Relaxed surfaces of Ir2Si (Pnma)

Miller indices refer to the conventional cell with roughly a = 5.3 Å, b = 4.0 Å, c = 7.7 Å. A slab's termination, or an adsorbate's site, needn't be the most stable one. Unless it was free, the lattice is the bulk crystal's, which may come from another functional.

A (013) slab (32 Ir and 16 Si atoms), relaxed in r2SCAN:
48
Lattice="5.2805 0 0 0 14.2038 0 0 0 21.4213" pbc="T T F"
Si 1.105 2.071 7.424
Ir 0.128 6.653 7.384
Si 1.535 9.173 7.424
Ir 2.513 13.755 7.384
Ir 1.776 4.528 7.487
Ir 0.864 11.63 7.487
Ir 3.475 2.166 7.626
Si 4.128 4.668 7.552
Ir 4.445 9.268 7.626
Si 3.793 11.77 7.552
Ir 5.14 0.018 7.769
Ir 2.781 7.12 7.769
Ir 0.094 3.354 9.292
Ir 2.546 10.455 9.292
Si 1.562 5.87 9.487
Si 1.078 12.972 9.487
Ir 1.765 1.135 9.637
Ir 0.875 8.237 9.637
Si 4.207 1.247 9.726
Ir 4.408 5.971 9.75
Si 3.714 8.349 9.726
Ir 3.513 13.073 9.75
Ir 2.755 3.74 9.912
Ir 5.165 10.842 9.912
Ir 0.115 0.007 11.509
Ir 2.525 7.109 11.509
Si 1.566 2.501 11.695
Ir 0.872 4.878 11.672
Si 1.074 9.603 11.695
Ir 1.768 11.98 11.672
Ir 4.406 2.612 11.784
Ir 3.515 9.714 11.784
Si 3.718 4.979 11.934
Si 4.203 12.081 11.934
Ir 2.734 0.394 12.13
Ir 5.186 7.496 12.13
Ir 2.499 3.73 13.652
Ir 0.141 10.832 13.652
Ir 0.835 1.581 13.795
Ir 1.805 8.683 13.795
Si 1.152 6.181 13.869
Ir 3.505 6.322 13.934
Si 1.488 13.283 13.869
Ir 4.416 13.423 13.934
Si 3.745 1.677 13.997
Ir 5.153 4.196 14.038
Si 4.175 8.779 13.997
Ir 2.768 11.298 14.038

A (013) slab with H2O added as an adsorbate (2 H, 64 Ir, 1 O and 32 Si atoms), relaxed in r2SCAN with the first 48 atoms held:
99
Lattice="10.561 0 0 0 14.2038 0 0 0 21.4213" pbc="T T F"
Ir 0.128 6.653 6.134
Ir 5.408 6.653 6.134
Ir 2.513 13.755 6.134
Ir 7.793 13.755 6.134
Si 1.105 2.071 6.174
Si 6.386 2.071 6.174
Ir 1.776 4.528 6.237
Ir 7.056 4.528 6.237
Si 1.535 9.173 6.174
Si 6.816 9.173 6.174
Ir 0.864 11.63 6.237
Ir 6.145 11.63 6.237
Si 4.128 4.668 6.302
Si 9.409 4.668 6.302
Si 3.793 11.77 6.302
Si 9.073 11.77 6.302
Ir 3.475 2.166 6.376
Ir 8.756 2.166 6.376
Ir 4.445 9.268 6.376
Ir 9.726 9.268 6.376
Ir 5.14 0.018 6.519
Ir 10.42 0.018 6.519
Ir 2.781 7.12 6.519
Ir 8.062 7.12 6.519
Ir 0.094 3.354 8.042
Ir 5.375 3.354 8.042
Ir 2.546 10.455 8.042
Ir 7.827 10.455 8.042
Si 1.562 5.87 8.237
Si 6.843 5.87 8.237
Si 1.078 12.972 8.237
Si 6.358 12.972 8.237
Ir 1.765 1.135 8.387
Ir 7.046 1.135 8.387
Ir 0.875 8.237 8.387
Ir 6.155 8.237 8.387
Si 4.207 1.247 8.476
Si 9.487 1.247 8.476
Ir 4.408 5.971 8.5
Ir 9.689 5.971 8.5
Si 3.714 8.349 8.476
Si 8.995 8.349 8.476
Ir 3.513 13.073 8.5
Ir 8.793 13.073 8.5
Ir 2.755 3.74 8.662
Ir 8.036 3.74 8.662
Ir 5.165 10.842 8.662
Ir 10.446 10.842 8.662
Ir 2.525 7.109 10.249
Ir 0.117 0.008 10.257
Ir 5.397 0.009 10.255
Ir 7.802 7.099 10.255
Si 1.571 2.509 10.446
Ir 0.87 4.882 10.411
Ir 6.145 4.882 10.448
Si 1.072 9.609 10.442
Si 6.354 9.595 10.449
Ir 1.77 11.977 10.418
Ir 7.042 11.976 10.42
Si 6.846 2.51 10.453
Ir 9.682 2.611 10.535
Ir 3.515 9.711 10.537
Ir 8.795 9.714 10.534
Ir 4.406 2.616 10.552
Si 3.734 4.983 10.718
Si 9.001 4.972 10.682
Si 4.209 12.079 10.681
Si 9.479 12.082 10.678
Ir 2.74 0.39 10.867
Ir 8.014 0.392 10.862
Ir 5.182 7.492 10.901
Ir 10.471 7.5 10.861
Ir 2.509 3.705 12.409
Ir 7.784 3.74 12.413
Ir 0.136 10.85 12.399
Ir 5.419 10.815 12.403
Ir 0.827 1.569 12.532
Ir 1.774 8.696 12.549
Ir 7.111 8.683 12.549
Ir 6.142 1.567 12.552
Si 1.093 6.184 12.63
Si 6.484 6.19 12.588
Si 1.482 13.282 12.612
Si 6.774 13.296 12.624
Si 3.75 1.642 12.728
Si 9.008 1.669 12.747
Ir 3.431 6.343 12.686
Ir 8.836 6.32 12.68
Si 9.483 8.779 12.742
Ir 4.42 13.411 12.682
Ir 9.688 13.431 12.676
Ir 10.442 4.165 12.795
Si 4.145 8.778 12.753
Ir 2.765 11.297 12.786
Ir 8.044 11.304 12.784
Ir 5.177 4.257 12.871
H 3.935 3.787 15.133
O 4.881 3.984 15.057
H 5.337 3.147 15.229

A (013) slab with NH3 added as an adsorbate (3 H, 64 Ir, 1 N and 32 Si atoms), relaxed in r2SCAN with the first 48 atoms held:
100
Lattice="10.561 0 0 0 14.2038 0 0 0 21.4213" pbc="T T F"
Ir 0.128 6.653 6.134
Ir 5.408 6.653 6.134
Ir 2.513 13.755 6.134
Ir 7.793 13.755 6.134
Si 1.105 2.071 6.174
Si 6.386 2.071 6.174
Ir 1.776 4.528 6.237
Ir 7.056 4.528 6.237
Si 1.535 9.173 6.174
Si 6.816 9.173 6.174
Ir 0.864 11.63 6.237
Ir 6.145 11.63 6.237
Si 4.128 4.668 6.302
Si 9.409 4.668 6.302
Si 3.793 11.77 6.302
Si 9.073 11.77 6.302
Ir 3.475 2.166 6.376
Ir 8.756 2.166 6.376
Ir 4.445 9.268 6.376
Ir 9.726 9.268 6.376
Ir 5.14 0.018 6.519
Ir 10.42 0.018 6.519
Ir 2.781 7.12 6.519
Ir 8.062 7.12 6.519
Ir 0.094 3.354 8.042
Ir 5.375 3.354 8.042
Ir 2.546 10.455 8.042
Ir 7.827 10.455 8.042
Si 1.562 5.87 8.237
Si 6.843 5.87 8.237
Si 1.078 12.972 8.237
Si 6.358 12.972 8.237
Ir 1.765 1.135 8.387
Ir 7.046 1.135 8.387
Ir 0.875 8.237 8.387
Ir 6.155 8.237 8.387
Si 4.207 1.247 8.476
Si 9.487 1.247 8.476
Ir 4.408 5.971 8.5
Ir 9.689 5.971 8.5
Si 3.714 8.349 8.476
Si 8.995 8.349 8.476
Ir 3.513 13.073 8.5
Ir 8.793 13.073 8.5
Ir 2.755 3.74 8.662
Ir 8.036 3.74 8.662
Ir 5.165 10.842 8.662
Ir 10.446 10.842 8.662
Ir 2.523 7.107 10.248
Ir 0.118 0.007 10.255
Ir 5.393 0.014 10.259
Ir 7.804 7.103 10.254
Ir 0.866 4.878 10.414
Ir 6.145 4.896 10.435
Si 1.073 9.608 10.444
Si 6.351 9.593 10.448
Ir 1.771 11.977 10.421
Ir 7.04 11.975 10.418
Si 1.573 2.513 10.453
Si 6.849 2.518 10.451
Ir 9.681 2.609 10.533
Ir 3.516 9.711 10.537
Ir 8.793 9.717 10.535
Ir 4.41 2.629 10.565
Si 3.732 4.984 10.713
Si 8.993 4.969 10.681
Si 4.209 12.08 10.68
Si 9.48 12.08 10.677
Ir 2.738 0.399 10.868
Ir 8.018 0.385 10.853
Ir 5.18 7.486 10.897
Ir 10.471 7.502 10.865
Ir 2.505 3.706 12.417
Ir 7.784 3.733 12.417
Ir 0.136 10.841 12.4
Ir 5.416 10.82 12.401
Ir 0.815 1.57 12.533
Ir 6.162 1.552 12.545
Ir 7.1 8.68 12.547
Si 1.097 6.184 12.629
Si 6.468 6.165 12.575
Ir 1.784 8.691 12.55
Si 1.484 13.282 12.612
Si 6.768 13.289 12.622
Si 3.767 1.648 12.729
Si 8.995 1.66 12.743
Ir 3.437 6.332 12.684
Ir 8.82 6.318 12.677
Si 9.472 8.777 12.742
Ir 4.41 13.412 12.684
Ir 9.691 13.425 12.673
Ir 10.438 4.17 12.794
Si 4.154 8.773 12.75
Ir 2.764 11.294 12.791
Ir 8.042 11.3 12.783
Ir 5.173 4.215 12.92
N 5.011 4.046 15.028
H 5.614 3.291 15.34
H 4.055 3.835 15.297
H 5.295 4.901 15.49

A (013) slab with CO added as an adsorbate (1 C, 64 Ir, 1 O and 32 Si atoms), relaxed in r2SCAN with the first 48 atoms held:
98
Lattice="10.561 0 0 0 14.2038 0 0 0 21.4213" pbc="T T F"
Ir 0.128 6.653 6.134
Ir 5.408 6.653 6.134
Ir 2.513 13.755 6.134
Ir 7.793 13.755 6.134
Si 1.105 2.071 6.174
Si 6.386 2.071 6.174
Ir 1.776 4.528 6.237
Ir 7.056 4.528 6.237
Si 1.535 9.173 6.174
Si 6.816 9.173 6.174
Ir 0.864 11.63 6.237
Ir 6.145 11.63 6.237
Si 4.128 4.668 6.302
Si 9.409 4.668 6.302
Si 3.793 11.77 6.302
Si 9.073 11.77 6.302
Ir 3.475 2.166 6.376
Ir 8.756 2.166 6.376
Ir 4.445 9.268 6.376
Ir 9.726 9.268 6.376
Ir 5.14 0.018 6.519
Ir 10.42 0.018 6.519
Ir 2.781 7.12 6.519
Ir 8.062 7.12 6.519
Ir 0.094 3.354 8.042
Ir 5.375 3.354 8.042
Ir 2.546 10.455 8.042
Ir 7.827 10.455 8.042
Si 1.562 5.87 8.237
Si 6.843 5.87 8.237
Si 1.078 12.972 8.237
Si 6.358 12.972 8.237
Ir 1.765 1.135 8.387
Ir 7.046 1.135 8.387
Ir 0.875 8.237 8.387
Ir 6.155 8.237 8.387
Si 4.207 1.247 8.476
Si 9.487 1.247 8.476
Ir 4.408 5.971 8.5
Ir 9.689 5.971 8.5
Si 3.714 8.349 8.476
Si 8.995 8.349 8.476
Ir 3.513 13.073 8.5
Ir 8.793 13.073 8.5
Ir 2.755 3.74 8.662
Ir 8.036 3.74 8.662
Ir 5.165 10.842 8.662
Ir 10.446 10.842 8.662
Ir 0.118 0.007 10.253
Ir 5.39 0.019 10.259
Ir 2.522 7.107 10.251
Ir 7.806 7.105 10.256
Si 6.845 2.53 10.449
Ir 0.869 4.874 10.415
Ir 6.124 4.914 10.426
Si 1.075 9.608 10.444
Si 6.348 9.594 10.449
Ir 1.771 11.976 10.423
Ir 7.039 11.978 10.416
Si 1.576 2.514 10.458
Ir 9.679 2.611 10.534
Ir 3.519 9.714 10.537
Ir 8.79 9.722 10.535
Ir 4.408 2.637 10.567
Si 3.707 4.984 10.688
Si 8.982 4.969 10.679
Si 4.21 12.082 10.679
Si 9.482 12.081 10.678
Ir 2.736 0.401 10.866
Ir 8.016 0.387 10.856
Ir 5.179 7.485 10.9
Ir 10.468 7.508 10.868
Ir 2.522 3.707 12.427
Ir 7.787 3.725 12.414
Ir 0.141 10.835 12.4
Ir 5.416 10.825 12.401
Ir 0.821 1.572 12.534
Ir 6.157 1.564 12.539
Ir 1.796 8.683 12.548
Ir 7.098 8.681 12.546
Si 1.106 6.189 12.618
Si 6.467 6.15 12.573
Si 1.488 13.281 12.612
Si 6.762 13.29 12.613
Si 3.767 1.646 12.729
Si 9.005 1.656 12.742
Ir 3.45 6.317 12.682
Ir 8.813 6.316 12.676
Si 9.467 8.778 12.742
Ir 4.405 13.417 12.685
Ir 9.697 13.423 12.673
Ir 10.443 4.178 12.783
Si 4.163 8.773 12.75
Ir 2.766 11.291 12.79
Ir 8.043 11.303 12.777
Ir 5.178 4.186 13.05
C 5.101 4.189 14.871
O 5.078 4.203 16.021

A (013) slab with CO added as an adsorbate (1 C, 64 Ir, 1 O and 32 Si atoms), relaxed in r2SCAN with the first 48 atoms held:
98
Lattice="10.561 0 0 0 14.2038 0 0 0 21.4213" pbc="T T F"
Ir 0.128 6.653 6.134
Ir 5.408 6.653 6.134
Ir 2.513 13.755 6.134
Ir 7.793 13.755 6.134
Si 1.105 2.071 6.174
Si 6.386 2.071 6.174
Ir 1.776 4.528 6.237
Ir 7.056 4.528 6.237
Si 1.535 9.173 6.174
Si 6.816 9.173 6.174
Ir 0.864 11.63 6.237
Ir 6.145 11.63 6.237
Si 4.128 4.668 6.302
Si 9.409 4.668 6.302
Si 3.793 11.77 6.302
Si 9.073 11.77 6.302
Ir 3.475 2.166 6.376
Ir 8.756 2.166 6.376
Ir 4.445 9.268 6.376
Ir 9.726 9.268 6.376
Ir 5.14 0.018 6.519
Ir 10.42 0.018 6.519
Ir 2.781 7.12 6.519
Ir 8.062 7.12 6.519
Ir 0.094 3.354 8.042
Ir 5.375 3.354 8.042
Ir 2.546 10.455 8.042
Ir 7.827 10.455 8.042
Si 1.562 5.87 8.237
Si 6.843 5.87 8.237
Si 1.078 12.972 8.237
Si 6.358 12.972 8.237
Ir 1.765 1.135 8.387
Ir 7.046 1.135 8.387
Ir 0.875 8.237 8.387
Ir 6.155 8.237 8.387
Si 4.207 1.247 8.476
Si 9.487 1.247 8.476
Ir 4.408 5.971 8.5
Ir 9.689 5.971 8.5
Si 3.714 8.349 8.476
Si 8.995 8.349 8.476
Ir 3.513 13.073 8.5
Ir 8.793 13.073 8.5
Ir 2.755 3.74 8.662
Ir 8.036 3.74 8.662
Ir 5.165 10.842 8.662
Ir 10.446 10.842 8.662
Ir 5.379 14.198 10.244
Ir 0.1 0.011 10.271
Ir 2.523 7.117 10.258
Ir 7.805 7.107 10.255
Si 1.57 2.488 10.444
Si 6.83 2.508 10.431
Ir 0.876 4.877 10.416
Ir 6.147 4.88 10.417
Si 1.08 9.633 10.445
Si 6.341 9.61 10.445
Ir 1.774 12.009 10.385
Ir 7.038 11.981 10.43
Ir 4.394 2.606 10.539
Ir 9.68 2.621 10.534
Ir 3.525 9.729 10.534
Ir 8.794 9.713 10.534
Si 3.708 4.981 10.682
Si 8.997 4.979 10.678
Si 9.48 12.076 10.68
Si 4.171 12.116 10.761
Ir 2.749 0.36 10.924
Ir 7.99 0.408 10.868
Ir 5.183 7.49 10.88
Ir 10.472 7.506 10.873
Ir 2.492 3.715 12.398
Ir 7.768 3.731 12.396
Ir 0.141 10.846 12.418
Ir 5.417 10.794 12.405
Ir 0.823 1.562 12.535
Ir 6.105 1.577 12.528
Ir 1.799 8.721 12.538
Ir 7.097 8.665 12.53
Si 1.372 13.219 12.534
Si 1.131 6.191 12.611
Si 6.446 6.161 12.61
Si 9.021 1.69 12.745
Ir 3.478 6.317 12.684
Ir 8.796 6.321 12.677
Si 4.154 8.757 12.737
Si 9.467 8.78 12.75
Si 6.848 13.291 12.665
Ir 9.602 13.428 12.695
Si 3.737 1.667 12.767
Ir 5.139 4.194 12.783
Ir 10.43 4.189 12.778
Ir 8.042 11.251 12.782
Ir 4.493 13.437 12.805
Ir 2.78 11.31 12.96
C 3.77 12.389 14.373
O 3.823 12.341 15.543

A (013) slab (32 Ir and 16 Si atoms), relaxed in RPBE:
48
Lattice="5.3363 0 0 0 14.3752 0 0 0 21.5064" pbc="T T F"
Si 1.116 2.107 7.435
Ir 0.12 6.741 7.38
Si 1.552 9.294 7.435
Ir 2.548 13.928 7.38
Ir 1.796 4.595 7.495
Ir 0.873 11.783 7.495
Ir 3.512 2.199 7.63
Si 4.179 4.723 7.558
Ir 4.492 9.386 7.63
Si 3.825 11.911 7.558
Ir 5.202 0.027 7.775
Ir 2.802 7.215 7.775
Ir 0.096 3.396 9.321
Ir 2.572 10.583 9.321
Si 1.585 5.941 9.521
Si 1.083 13.129 9.521
Ir 1.789 1.149 9.669
Ir 0.879 8.337 9.669
Si 4.254 1.259 9.754
Ir 4.458 6.043 9.783
Si 3.75 8.447 9.754
Ir 3.546 13.23 9.783
Ir 2.785 3.783 9.948
Ir 5.219 10.971 9.948
Ir 0.117 0.007 11.559
Ir 2.551 7.194 11.559
Ir 0.878 4.935 11.724
Ir 1.79 12.123 11.724
Si 1.586 2.531 11.752
Ir 4.457 2.641 11.837
Si 1.082 9.719 11.752
Ir 3.547 9.829 11.837
Si 3.751 5.036 11.985
Si 4.253 12.224 11.985
Ir 2.765 0.394 12.186
Ir 5.24 7.582 12.186
Ir 2.534 3.763 13.731
Ir 0.134 10.951 13.731
Ir 0.844 1.592 13.876
Si 1.157 6.255 13.948
Ir 1.824 8.779 13.876
Si 1.511 13.442 13.948
Ir 3.541 6.383 14.011
Ir 4.464 13.57 14.011
Si 3.785 1.684 14.071
Ir 5.216 4.237 14.126
Si 4.22 8.871 14.071
Ir 2.788 11.425 14.126

A (013) slab with C added as an adsorbate (1 C, 32 Ir and 16 Si atoms), relaxed in RPBE with the first 24 atoms held:
49
Lattice="5.3363 0 0 0 14.3752 0 0 0 21.5064" pbc="T T F"
Ir 0.12 6.741 6.13
Ir 2.548 13.928 6.13
Si 1.116 2.107 6.185
Ir 1.796 4.595 6.245
Si 1.552 9.294 6.185
Ir 0.873 11.783 6.245
Si 4.179 4.723 6.308
Si 3.825 11.911 6.308
Ir 3.512 2.199 6.38
Ir 4.492 9.386 6.38
Ir 5.202 0.027 6.525
Ir 2.802 7.215 6.525
Ir 0.096 3.396 8.071
Ir 2.572 10.583 8.071
Si 1.585 5.941 8.271
Si 1.083 13.129 8.271
Ir 1.789 1.149 8.419
Ir 0.879 8.337 8.419
Si 4.254 1.259 8.504
Ir 4.458 6.043 8.533
Si 3.75 8.447 8.504
Ir 3.546 13.23 8.533
Ir 2.785 3.783 8.698
Ir 5.219 10.971 8.698
Ir 0.115 0.008 10.308
Ir 2.556 7.188 10.293
Si 1.577 2.537 10.493
Ir 0.873 4.941 10.474
Si 1.094 9.734 10.524
Ir 1.781 12.135 10.468
Ir 4.452 2.642 10.581
Ir 3.562 9.867 10.619
Si 3.74 5.023 10.731
Si 4.271 12.239 10.701
Ir 2.767 0.404 10.932
Ir 5.262 7.586 10.933
Ir 2.503 3.744 12.487
Ir 0.821 1.58 12.623
Si 1.128 6.196 12.721
Ir 5.291 10.842 12.7
Si 1.517 13.526 12.665
Si 3.773 1.677 12.823
Ir 3.507 6.352 12.771
Ir 1.743 8.742 12.752
Si 4.133 8.725 12.756
Ir 4.458 13.527 12.758
Ir 5.174 4.213 12.875
Ir 2.656 11.45 13.02
C 1.441 10.301 13.932

A (013) slab with C added as an adsorbate (1 C, 32 Ir and 16 Si atoms), relaxed in RPBE with the first 24 atoms held:
49
Lattice="5.3363 0 0 0 14.3752 0 0 0 21.5064" pbc="T T F"
Ir 0.12 6.741 6.13
Ir 2.548 13.928 6.13
Si 1.116 2.107 6.185
Ir 1.796 4.595 6.245
Si 1.552 9.294 6.185
Ir 0.873 11.783 6.245
Si 4.179 4.723 6.308
Si 3.825 11.911 6.308
Ir 3.512 2.199 6.38
Ir 4.492 9.386 6.38
Ir 5.202 0.027 6.525
Ir 2.802 7.215 6.525
Ir 0.096 3.396 8.071
Ir 2.572 10.583 8.071
Si 1.585 5.941 8.271
Si 1.083 13.129 8.271
Ir 1.789 1.149 8.419
Ir 0.879 8.337 8.419
Si 4.254 1.259 8.504
Ir 4.458 6.043 8.533
Si 3.75 8.447 8.504
Ir 3.546 13.23 8.533
Ir 2.785 3.783 8.698
Ir 5.219 10.971 8.698
Ir 2.55 7.211 10.305
Ir 0.096 14.364 10.315
Si 1.139 9.711 10.442
Si 1.578 2.537 10.493
Ir 0.875 4.943 10.461
Ir 1.76 12.122 10.494
Ir 4.455 2.648 10.588
Ir 3.586 9.872 10.614
Si 3.749 5.044 10.735
Si 4.257 12.23 10.74
Ir 5.242 7.581 10.919
Ir 2.767 0.408 10.955
Ir 2.5 3.788 12.473
Ir 0.816 1.609 12.626
Ir 1.761 8.865 12.601
Si 1.497 13.519 12.617
Si 1.139 6.268 12.685
Ir 0.014 10.982 12.704
Ir 3.511 6.408 12.768
Si 4.204 8.803 12.78
Si 3.766 1.754 12.855
Ir 5.179 4.267 12.87
Ir 4.437 13.633 12.883
Ir 2.658 11.445 13.081
C 4.231 12.033 13.994
